Relaxed surfaces of TeFr2 (Fm-3m)

Miller indices refer to the conventional cell with roughly a = 9.1 Å. A slab's termination, or an adsorbate's site, needn't be the most stable one. Unless it was free, the lattice is the bulk crystal's, which may come from another functional.

A (111) slab (6 Fr and 3 Te atoms), relaxed in r2SCAN:
9
Lattice="6.4453 0 0 -3.2226 5.5818 0 0 0 29.8564" pbc="T T F"
Fr 3.223 1.861 8.339
Te 0 0 9.635
Fr 0 3.721 10.992
Fr 0 0 13.597
Te 0 3.721 14.928
Fr 3.223 1.861 16.26
Fr 0 3.721 18.864
Te 3.223 1.861 20.221
Fr 0 0 21.517

A (110) slab (10 Fr and 5 Te atoms), relaxed in r2SCAN:
15
Lattice="6.4453 0 0 0 9.115 0 0 0 29.5906" pbc="T T F"
Fr 3.223 2.158 8.351
Fr 3.223 6.957 8.351
Te 0 0 8.552
Te 3.223 4.558 11.486
Fr 0 2.308 11.63
Fr 0 6.807 11.63
Te 0 0 14.795
Fr 3.223 2.288 14.795
Fr 3.223 6.827 14.795
Fr 0 2.308 17.961
Fr 0 6.807 17.961
Te 3.223 4.558 18.105
Te 0 0 21.038
Fr 3.223 2.158 21.24
Fr 3.223 6.957 21.24

A (210) slab (16 Fr and 8 Te atoms), relaxed in r2SCAN with the first 10 atoms held:
24
Lattice="9.115 0 0 -4.5575 10.1909 0 0 0 33.0054" pbc="T T F"
Te 0 8.153 13.445
Fr -2.279 5.095 14.465
Fr 2.279 5.095 14.465
Te 0 2.038 15.484
Fr -2.279 9.172 16.503
Fr 2.279 9.172 16.503
Te 4.558 6.115 17.522
Fr 2.279 3.057 18.541
Fr 6.836 3.057 18.541
Te 4.558 0 19.56
Fr 6.217 2.233 8.466
Te 4.204 10.034 9.655
Fr 2.174 6.963 10.373
Fr -2.449 7.314 10.458
Te 4.648 4.169 11.352
Fr 2.187 1.178 12.253
Fr 6.721 1.052 12.65
Fr -2.164 7.1 20.355
Fr 2.37 6.975 20.753
Te -0.09 3.984 21.653
Fr 7.007 0.839 22.547
Fr 2.384 1.19 22.633
Te 4.911 8.31 23.35
Fr -1.659 5.92 24.539

A (211) slab (32 Fr and 16 Te atoms), relaxed in r2SCAN with the first 18 atoms held:
48
Lattice="12.8906 0 0 0 15.7877 0 0 0 31.5848" pbc="T T F"
Te 0 0 13.932
Te 6.445 0 13.932
Fr 0 3.947 13.932
Fr 6.445 3.947 13.932
Fr 0 11.841 13.932
Fr 6.445 11.841 13.932
Fr 3.223 6.578 15.792
Fr 9.668 6.578 15.792
Te 3.223 10.525 15.792
Te 9.668 10.525 15.792
Fr 3.223 14.472 15.792
Fr 9.668 14.472 15.792
Fr 0 1.316 17.653
Fr 6.445 1.316 17.653
Te 0 5.263 17.653
Te 6.445 5.263 17.653
Fr 0 9.209 17.653
Fr 6.445 9.209 17.653
Fr 3.223 11.594 8.257
Fr 3.223 3.246 8.366
Te 3.223 15.443 8.729
Fr 6.539 6.692 10.219
Fr 12.797 6.692 10.219
Fr 6.451 14.219 10.175
Fr 12.885 14.219 10.175
Te 0.165 10.452 10.338
Te 6.28 10.452 10.338
Te 3.223 5.119 11.801
Fr 9.668 9.411 11.905
Te 9.668 5.281 12.1
Fr 3.223 1.201 12.223
Fr 9.668 1.455 12.193
Fr 3.223 9.109 12.175
Fr 3.223 3.808 19.392
Fr 9.668 4.061 19.362
Fr 9.668 11.941 19.41
Te 3.223 15.769 19.485
Fr 3.223 11.639 19.68
Te 9.668 0.143 19.783
Te 6.61 10.598 21.247
Te 12.725 10.598 21.247
Fr 0.006 6.832 21.41
Fr 6.439 6.832 21.41
Fr 0.093 14.358 21.366
Fr 6.352 14.358 21.366
Te 9.668 5.607 22.856
Fr 9.668 2.017 23.218
Fr 9.668 9.456 23.328
